Relaxed structures from a DFT study of CpH adsorbed on hydroxylated α-Al2O3(0001), with 15.3 bridging OH per nm²

They can include metastable forms and reference structures, such as a clean host or a free molecule. Learned potentials proposed many of the starting structures, and made any amorphous part.

The free adsorbate (C5H6), relaxed in r2SCAN+rVV10:
11
C5H6
C 1.293 -0.068 0.148
C 0.414 -1.078 0.286
C -0.965 -0.561 0.028
C -0.745 0.886 -0.277
C 0.573 1.153 -0.202
H 2.365 -0.133 0.273
H 0.639 -2.103 0.542
H -1.452 -1.087 -0.803
H -1.625 -0.703 0.893
H -1.536 1.582 -0.515
H 1.039 2.113 -0.372

A slab (Al49C5H27O84), relaxed in r2SCAN+rVV10 with the first 35 atoms held:
165
Lattice="12.5758 0 0 -6.2879 10.891 0 0 0 28" pbc="T T F"
Al 0.001 0 5
Al 8.085 1.556 5
Al 3.594 3.112 5
Al -0.897 4.668 5
Al 7.187 6.224 5
Al 2.696 7.78 5
Al -1.796 9.335 5
O 11.002 0.59 5.137
O 1.299 1.069 5.137
O 3.871 1.453 5.137
O 6.511 2.146 5.137
O 9.383 2.625 5.137
O -0.621 3.009 5.137
O 2.019 3.702 5.137
O 4.892 4.181 5.137
O 7.464 4.565 5.137
O -2.472 5.258 5.137
O 0.401 5.737 5.137
O 2.972 6.121 5.137
O 5.612 6.814 5.137
O -4.091 7.293 5.137
O -1.519 7.677 5.137
O 1.121 8.369 5.137
O 3.994 8.848 5.137
O 6.565 9.233 5.137
O -3.37 9.925 5.137
O -0.498 10.404 5.137
O 2.074 10.789 5.137
Al 5.391 1.038 6.002
Al 0.899 2.594 6.002
Al 8.984 4.149 6.002
Al 4.492 5.705 6.002
Al 0.001 7.261 6.002
Al -4.49 8.817 6.002
Al 3.594 10.373 6.002
Al 2.696 0.519 6.281
Al 10.78 2.075 6.281
Al 6.289 3.631 6.281
Al 1.797 5.187 6.281
Al -2.694 6.743 6.281
Al 5.39 8.298 6.28
Al 0.898 9.854 6.281
O 4.275 0.065 7.282
O 6.788 0.558 7.278
O 9.597 0.933 7.279
O -0.216 1.621 7.281
O 2.297 2.115 7.279
O 5.106 2.488 7.279
O 7.868 3.176 7.28
O 10.382 3.671 7.279
O 0.614 4.044 7.279
O 3.376 4.733 7.28
O 5.889 5.227 7.276
O 8.7 5.6 7.278
O -1.115 6.288 7.282
O 1.398 6.782 7.279
O 4.207 7.157 7.278
O 6.97 7.845 7.279
O -3.092 8.339 7.278
O -0.284 8.712 7.28
O 2.478 9.401 7.28
O 4.992 9.894 7.278
O -4.774 10.268 7.279
Al 7.187 6.222 8.149
Al -6.286 10.889 8.15
Al 8.085 1.554 8.15
Al 3.595 3.11 8.151
Al -0.897 4.666 8.152
Al 2.695 7.778 8.15
Al -1.796 9.333 8.153
Al 5.387 1.037 8.612
Al 0.897 2.594 8.611
Al 8.978 4.151 8.611
Al 4.488 5.705 8.611
Al -0.005 7.262 8.613
Al -4.494 8.816 8.611
Al 3.59 10.373 8.611
O 8.36 0.121 9.464
O 11.185 0.477 9.468
O 1.112 0.964 9.466
O 3.869 1.676 9.465
O 6.693 2.032 9.468
O 9.198 2.522 9.466
O -0.622 3.232 9.464
O 2.202 3.589 9.469
O 4.703 4.074 9.464
O 7.457 4.786 9.458
O -2.29 5.141 9.473
O 0.213 5.632 9.467
O 2.97 6.345 9.463
O 5.794 6.704 9.462
O 8.295 7.187 9.461
O -1.524 7.898 9.467
O 1.303 8.257 9.469
O 3.806 8.744 9.466
O 6.563 9.456 9.463
O -3.188 9.812 9.469
O -0.686 10.299 9.468
Al 2.696 0.516 10.386
Al 10.781 2.073 10.381
Al 6.286 3.629 10.391
Al 1.798 5.186 10.386
Al -2.701 6.737 10.393
Al 5.39 8.295 10.384
Al 0.898 9.854 10.387
Al 12.554 0.017 10.72
Al 8.064 1.577 10.72
Al 3.57 3.131 10.722
Al -0.92 4.691 10.725
Al 7.16 6.238 10.717
Al 2.671 7.8 10.721
Al -1.821 9.35 10.727
O 6.941 0.444 11.612
O 9.606 1.1 11.568
O -0.417 1.54 11.628
O 2.446 1.998 11.611
H 0.344 2.146 11.642
O 5.109 2.654 11.575
O 7.661 3.097 11.622
O -2.024 3.546 11.633
H 8.392 3.737 11.637
O 0.623 4.212 11.569
O 3.172 4.654 11.628
O 6.03 5.11 11.595
H 3.93 5.264 11.644
O 8.7 5.765 11.561
O -1.321 6.21 11.63
O 1.55 6.666 11.612
H -0.572 6.829 11.648
O 4.212 7.325 11.57
O 6.761 7.762 11.627
O -2.952 8.221 11.609
H 7.52 8.37 11.648
O -0.278 8.878 11.57
O 2.272 9.322 11.629
O 5.142 9.777 11.612
H 3.025 9.936 11.649
O -4.77 10.434 11.57
O -2.221 10.874 11.631
H 4.82 0.599 11.654
H 7.344 0.153 12.433
H 2.85 1.712 12.434
H -1.549 3.217 12.402
H 1.958 6.377 12.432
H -2.592 7.923 12.447
H 5.551 9.487 12.43
H 9.77 1.375 12.469
H 5.275 2.954 12.468
H 0.791 4.483 12.472
H 6.398 4.888 12.457
H 8.818 6.053 12.472
H 4.373 7.607 12.469
H -0.113 9.139 12.475
H -4.604 10.707 12.472
H 9.259 4.033 13.744
H 6.796 3.581 14.684
C 7.386 4.486 14.694
C 8.88 4.501 14.664
C 6.932 5.756 14.715
C -3.361 5.958 14.7
H 5.896 6.066 14.717
H -2.351 6.343 14.685
C 8.069 6.671 14.715
H 7.986 7.75 14.71
H 9.325 3.944 15.498

A slab (Al49C5H27O84), relaxed in r2SCAN+rVV10 with the first 35 atoms held:
165
Lattice="12.5758 0 0 -6.2879 10.891 0 0 0 28" pbc="T T F"
Al 0.001 0 5
Al 8.085 1.556 5
Al 3.594 3.112 5
Al -0.897 4.668 5
Al 7.187 6.224 5
Al 2.696 7.78 5
Al -1.796 9.335 5
O 11.002 0.59 5.137
O 1.299 1.069 5.137
O 3.871 1.453 5.137
O 6.511 2.146 5.137
O 9.383 2.625 5.137
O -0.621 3.009 5.137
O 2.019 3.702 5.137
O 4.892 4.181 5.137
O 7.464 4.565 5.137
O -2.472 5.258 5.137
O 0.401 5.737 5.137
O 2.972 6.121 5.137
O 5.612 6.814 5.137
O -4.091 7.293 5.137
O -1.519 7.677 5.137
O 1.121 8.369 5.137
O 3.994 8.848 5.137
O 6.565 9.233 5.137
O -3.37 9.925 5.137
O -0.498 10.404 5.137
O 2.074 10.789 5.137
Al 5.391 1.038 6.002
Al 0.899 2.594 6.002
Al 8.984 4.149 6.002
Al 4.492 5.705 6.002
Al 0.001 7.261 6.002
Al -4.49 8.817 6.002
Al 3.594 10.373 6.002
Al 2.696 0.519 6.28
Al 10.78 2.075 6.281
Al 6.289 3.631 6.281
Al 1.797 5.187 6.281
Al -2.694 6.743 6.281
Al 5.39 8.299 6.281
Al 0.899 9.854 6.281
O 4.275 0.066 7.279
O 6.789 0.56 7.278
O 9.597 0.933 7.28
O -0.216 1.621 7.281
O 2.297 2.115 7.278
O 5.107 2.489 7.279
O 7.869 3.177 7.282
O 10.382 3.67 7.279
O 0.615 4.045 7.28
O 3.377 4.733 7.281
O 5.891 5.227 7.279
O 8.7 5.6 7.279
O -1.114 6.288 7.28
O 1.399 6.782 7.279
O 4.208 7.156 7.279
O 6.97 7.845 7.281
O -3.093 8.338 7.277
O -0.283 8.711 7.279
O 2.478 9.4 7.282
O 4.992 9.894 7.279
O -4.776 10.268 7.278
Al 3.595 3.11 8.15
Al -1.795 9.335 8.149
Al 8.085 1.554 8.153
Al -0.898 4.666 8.151
Al 7.189 6.222 8.151
Al 2.696 7.777 8.152
Al -6.287 10.889 8.15
Al 5.388 1.038 8.611
Al 0.896 2.594 8.611
Al 8.981 4.149 8.613
Al 4.491 5.706 8.611
Al -0.004 7.262 8.611
Al -4.493 8.817 8.611
Al 3.589 10.374 8.613
O 8.358 0.12 9.466
O 11.185 0.478 9.469
O 1.112 0.965 9.466
O 3.869 1.677 9.463
O 6.694 2.034 9.469
O 9.196 2.52 9.468
O -0.622 3.233 9.464
O 2.203 3.589 9.468
O 4.706 4.076 9.466
O 7.463 4.788 9.466
O -2.289 5.145 9.47
O 0.216 5.634 9.467
O 2.972 6.344 9.465
O 5.796 6.701 9.469
O 8.298 7.187 9.466
O -1.524 7.898 9.46
O 1.304 8.252 9.473
O 3.807 8.744 9.466
O 6.564 9.457 9.463
O -3.188 9.815 9.463
O -0.687 10.299 9.46
Al 2.697 0.516 10.384
Al 10.78 2.075 10.387
Al 6.29 3.628 10.386
Al 1.799 5.185 10.38
Al -2.695 6.741 10.393
Al 5.392 8.298 10.385
Al 0.893 9.85 10.391
Al 12.553 0.022 10.721
Al 8.061 1.572 10.726
Al 3.572 3.129 10.72
Al -0.918 4.689 10.721
Al 7.164 6.244 10.722
Al 2.674 7.803 10.725
Al -1.821 9.351 10.717
O 6.928 0.444 11.605
H 4.827 0.593 11.646
O 9.604 1.099 11.57
O -0.422 1.542 11.63
O 2.449 1.998 11.612
O 5.112 2.656 11.571
O 7.661 3.096 11.631
O -2.042 3.556 11.612
O 0.625 4.213 11.568
O 3.178 4.653 11.628
O 6.04 5.11 11.611
H 3.939 5.258 11.64
O 8.702 5.767 11.575
O -1.32 6.208 11.626
O 1.574 6.657 11.637
H -0.588 6.846 11.646
O 4.218 7.325 11.569
O 6.766 7.766 11.629
O -2.947 8.222 11.602
H 7.523 8.377 11.646
O -0.281 8.88 11.563
O 2.273 9.323 11.628
O 5.145 9.778 11.612
H 3.021 9.943 11.647
O -4.769 10.437 11.57
O -2.22 10.875 11.626
H 0.331 2.158 11.651
H 8.414 3.71 11.654
H 2.857 1.708 12.431
H -1.641 3.266 12.435
H 6.445 4.825 12.434
H 2.058 6.32 12.396
H 5.552 9.489 12.432
H 7.274 0.149 12.451
H 9.769 1.358 12.476
H 5.274 2.935 12.472
H 0.785 4.493 12.469
H 8.867 6.065 12.47
H 4.386 7.594 12.471
H -2.56 7.998 12.456
H -0.162 9.193 12.465
H -4.608 10.716 12.47
H 0.429 7.277 13.718
C 0.065 7.751 14.642
H 1.42 9.584 14.63
H 5.475 0.114 14.676
H -2.023 6.841 14.694
C -1.427 7.743 14.693
C -1.875 9.016 14.71
C 0.408 9.206 14.663
H -2.91 9.331 14.719
C -0.734 9.926 14.688
H 0.521 7.198 15.473

A slab (Al49C5H27O84), relaxed in r2SCAN+rVV10 with the first 35 atoms held:
165
Lattice="12.5758 0 0 -6.2879 10.891 0 0 0 28" pbc="T T F"
Al 0.001 0 5
Al 8.085 1.556 5
Al 3.594 3.112 5
Al -0.897 4.668 5
Al 7.187 6.224 5
Al 2.696 7.78 5
Al -1.796 9.335 5
O 11.002 0.59 5.137
O 1.299 1.069 5.137
O 3.871 1.453 5.137
O 6.511 2.146 5.137
O 9.383 2.625 5.137
O -0.621 3.009 5.137
O 2.019 3.702 5.137
O 4.892 4.181 5.137
O 7.464 4.565 5.137
O -2.472 5.258 5.137
O 0.401 5.737 5.137
O 2.972 6.121 5.137
O 5.612 6.814 5.137
O -4.091 7.293 5.137
O -1.519 7.677 5.137
O 1.121 8.369 5.137
O 3.994 8.848 5.137
O 6.565 9.233 5.137
O -3.37 9.925 5.137
O -0.498 10.404 5.137
O 2.074 10.789 5.137
Al 5.391 1.038 6.002
Al 0.899 2.594 6.002
Al 8.984 4.149 6.002
Al 4.492 5.705 6.002
Al 0.001 7.261 6.002
Al -4.49 8.817 6.002
Al 3.594 10.373 6.002
Al 2.696 0.519 6.281
Al 10.78 2.075 6.28
Al 6.288 3.631 6.281
Al 1.798 5.187 6.281
Al -2.694 6.743 6.281
Al 5.39 8.298 6.281
Al 0.899 9.854 6.281
O 4.276 0.066 7.281
O 6.789 0.559 7.279
O 9.597 0.933 7.279
O -0.216 1.622 7.28
O 2.297 2.115 7.279
O 5.106 2.489 7.28
O 7.868 3.177 7.281
O 10.382 3.671 7.279
O 0.615 4.045 7.279
O 3.377 4.732 7.282
O 5.89 5.226 7.278
O 8.7 5.6 7.279
O -1.114 6.289 7.281
O 1.399 6.783 7.279
O 4.208 7.156 7.279
O 6.97 7.844 7.279
O -3.092 8.338 7.277
O -0.283 8.712 7.279
O 2.478 9.401 7.281
O 4.991 9.895 7.277
O -4.774 10.268 7.278
Al 8.086 1.555 8.15
Al -6.287 10.889 8.149
Al 3.594 3.11 8.153
Al -0.896 4.666 8.15
Al 7.187 6.223 8.15
Al 2.697 7.778 8.152
Al -1.796 9.334 8.151
Al 5.386 1.038 8.612
Al 0.896 2.592 8.611
Al 8.98 4.151 8.611
Al 4.489 5.705 8.612
Al -0.001 7.262 8.611
Al -4.495 8.819 8.612
Al 3.591 10.373 8.611
O 8.362 0.122 9.466
O 11.184 0.481 9.466
O 1.11 0.962 9.465
O 3.867 1.675 9.466
O 6.694 2.034 9.468
O 9.196 2.522 9.466
O -0.622 3.233 9.465
O 2.202 3.588 9.47
O 4.704 4.075 9.468
O 7.462 4.788 9.464
O -2.288 5.146 9.468
O 0.214 5.632 9.467
O 2.971 6.343 9.466
O 5.795 6.7 9.468
O 8.299 7.188 9.465
O -1.519 7.9 9.464
O 1.304 8.257 9.47
O 3.805 8.742 9.464
O 6.557 9.453 9.453
O -3.184 9.812 9.466
O -0.683 10.3 9.467
Al 2.692 0.515 10.393
Al 10.78 2.074 10.383
Al 6.287 3.629 10.386
Al 1.799 5.184 10.387
Al -2.694 6.742 10.384
Al 5.391 8.297 10.39
Al 0.9 9.853 10.387
Al 12.555 0.013 10.719
Al 8.061 1.577 10.72
Al 3.57 3.128 10.727
Al -0.92 4.689 10.72
Al 7.164 6.244 10.72
Al 2.674 7.8 10.723
Al -1.818 9.357 10.722
O -4.766 10.43 11.544
O 6.941 0.443 11.613
O 9.601 1.107 11.578
O -0.419 1.543 11.626
O 2.439 1.999 11.608
H 0.343 2.149 11.638
O 5.113 2.654 11.569
O 7.662 3.098 11.629
O -2.042 3.556 11.612
H 8.413 3.715 11.647
O 0.62 4.213 11.571
O 3.17 4.652 11.631
O 6.042 5.11 11.612
O 8.706 5.767 11.568
O -1.32 6.21 11.63
O 1.55 6.666 11.613
H -0.565 6.824 11.648
O 4.213 7.325 11.576
O 6.762 7.762 11.622
O -2.938 8.221 11.617
H 7.505 8.389 11.649
O -0.276 8.88 11.57
O 2.275 9.323 11.631
O 5.134 9.781 11.59
H 3.033 9.932 11.645
O -2.219 10.876 11.632
H 4.82 0.603 11.652
H 3.924 5.267 11.653
H 7.349 0.153 12.432
H 2.804 1.688 12.439
H -1.632 3.275 12.433
H 6.446 4.818 12.432
H 1.957 6.379 12.434
H -2.513 7.921 12.425
H 9.736 1.419 12.472
H 5.279 2.912 12.475
H 0.785 4.489 12.472
H 8.87 6.04 12.47
H 4.386 7.614 12.472
H -0.114 9.152 12.473
H 5.463 9.537 12.463
H -4.601 10.547 12.483
H -0.41 0.921 13.838
H 6.148 7.871 14.662
C 6.341 8.934 14.713
H -3.979 8.965 14.704
C -4.903 9.527 14.732
H 4.343 9.802 14.731
C 5.418 9.92 14.745
C -0.174 0.351 14.754
H 2.084 0.695 14.812
C -5.015 10.872 14.776
H -0.466 0.986 15.598

A slab (Al49C5H27O84), relaxed in r2SCAN+rVV10 with the first 35 atoms held:
165
Lattice="12.5758 0 0 -6.2879 10.891 0 0 0 28" pbc="T T F"
Al 0.001 0 5
Al 8.085 1.556 5
Al 3.594 3.112 5
Al -0.897 4.668 5
Al 7.187 6.224 5
Al 2.696 7.78 5
Al -1.796 9.335 5
O 11.002 0.59 5.137
O 1.299 1.069 5.137
O 3.871 1.453 5.137
O 6.511 2.146 5.137
O 9.383 2.625 5.137
O -0.621 3.009 5.137
O 2.019 3.702 5.137
O 4.892 4.181 5.137
O 7.464 4.565 5.137
O -2.472 5.258 5.137
O 0.401 5.737 5.137
O 2.972 6.121 5.137
O 5.612 6.814 5.137
O -4.091 7.293 5.137
O -1.519 7.677 5.137
O 1.121 8.369 5.137
O 3.994 8.848 5.137
O 6.565 9.233 5.137
O -3.37 9.925 5.137
O -0.498 10.404 5.137
O 2.074 10.789 5.137
Al 5.391 1.038 6.002
Al 0.899 2.594 6.002
Al 8.984 4.149 6.002
Al 4.492 5.705 6.002
Al 0.001 7.261 6.002
Al -4.49 8.817 6.002
Al 3.594 10.373 6.002
Al 2.696 0.519 6.281
Al 10.78 2.075 6.281
Al 6.288 3.631 6.281
Al 1.797 5.187 6.281
Al -2.694 6.743 6.281
Al 5.391 8.299 6.281
Al 0.899 9.854 6.281
O 4.275 0.066 7.281
O 6.789 0.559 7.278
O 9.597 0.933 7.279
O -0.217 1.622 7.28
O 2.297 2.115 7.277
O 5.106 2.489 7.28
O 7.868 3.177 7.281
O 10.382 3.671 7.279
O 0.614 4.045 7.278
O 3.378 4.733 7.28
O 5.891 5.227 7.279
O 8.7 5.601 7.28
O -1.114 6.289 7.281
O 1.399 6.783 7.279
O 4.209 7.156 7.28
O 6.97 7.844 7.28
O -3.092 8.338 7.278
O -0.283 8.712 7.279
O 2.478 9.401 7.281
O 4.991 9.895 7.277
O -4.774 10.267 7.278
Al 0.002 -0.001 8.15
Al -1.796 9.334 8.15
Al 8.085 1.555 8.151
Al 3.594 3.11 8.152
Al -0.896 4.666 8.15
Al 7.187 6.222 8.151
Al 2.697 7.778 8.15
Al 5.385 1.039 8.613
Al 0.897 2.593 8.612
Al 8.98 4.15 8.612
Al 4.489 5.705 8.612
Al -0.002 7.262 8.61
Al -4.494 8.819 8.612
Al 3.591 10.374 8.611
O 8.361 0.121 9.464
O 11.184 0.478 9.469
O 1.109 0.962 9.46
O 3.866 1.676 9.464
O 6.694 2.033 9.47
O 9.197 2.521 9.467
O -0.622 3.233 9.464
O 2.203 3.593 9.463
O 4.705 4.076 9.468
O 7.462 4.789 9.465
O -2.289 5.146 9.469
O 0.214 5.633 9.466
O 2.971 6.344 9.464
O 5.796 6.701 9.47
O 8.298 7.189 9.468
O -1.52 7.9 9.464
O 1.306 8.257 9.468
O 3.807 8.744 9.467
O 6.559 9.453 9.458
O -3.186 9.812 9.469
O -0.682 10.299 9.464
Al 2.691 0.517 10.399
Al 10.782 2.073 10.386
Al 6.287 3.629 10.388
Al 1.798 5.184 10.385
Al -2.694 6.742 10.384
Al 5.391 8.297 10.386
Al 0.902 9.854 10.384
Al 12.555 0.018 10.719
Al 8.062 1.577 10.722
Al 3.568 3.127 10.724
Al -0.921 4.688 10.72
Al 7.164 6.245 10.723
Al 2.674 7.799 10.721
Al -1.815 9.356 10.718
O 6.942 0.442 11.614
H 4.816 0.616 11.646
O 9.604 1.1 11.57
O -0.422 1.542 11.628
O 2.429 2.003 11.585
H 0.34 2.147 11.643
O 5.112 2.652 11.567
O 7.662 3.098 11.631
O -2.043 3.555 11.613
O 0.618 4.216 11.573
O 3.17 4.65 11.632
O 6.041 5.111 11.613
O 8.707 5.769 11.569
O -1.32 6.21 11.629
O 1.552 6.666 11.614
H -0.564 6.823 11.645
O 4.215 7.323 11.569
O 6.766 7.767 11.631
O -2.933 8.224 11.621
H 7.514 8.388 11.646
O -0.273 8.876 11.566
O 2.274 9.321 11.629
O 5.144 9.778 11.614
O -4.77 10.432 11.555
O -2.212 10.876 11.623
H 8.415 3.712 11.65
H 3.925 5.262 11.651
H 3.028 9.934 11.651
H 7.353 0.15 12.431
H -1.632 3.264 12.43
H 6.44 4.819 12.436
H 1.964 6.375 12.431
H -2.51 7.913 12.425
H 5.559 9.491 12.432
H 9.765 1.376 12.472
H 2.703 1.776 12.48
H 5.266 2.904 12.476
H 0.776 4.506 12.471
H 8.872 6.035 12.473
H 4.38 7.595 12.471
H -0.091 9.132 12.469
H -4.648 10.656 12.482
H -2.442 10.349 13.866
H 0.065 0.569 14.636
C 1.142 0.514 14.722
H -4.757 9.264 14.655
C -4.398 10.281 14.729
C 2.022 1.675 14.812
H 1.686 2.703 14.816
C -2.954 10.656 14.793
C 3.303 1.256 14.871
H 4.185 1.878 14.94
H -2.419 10.187 15.627
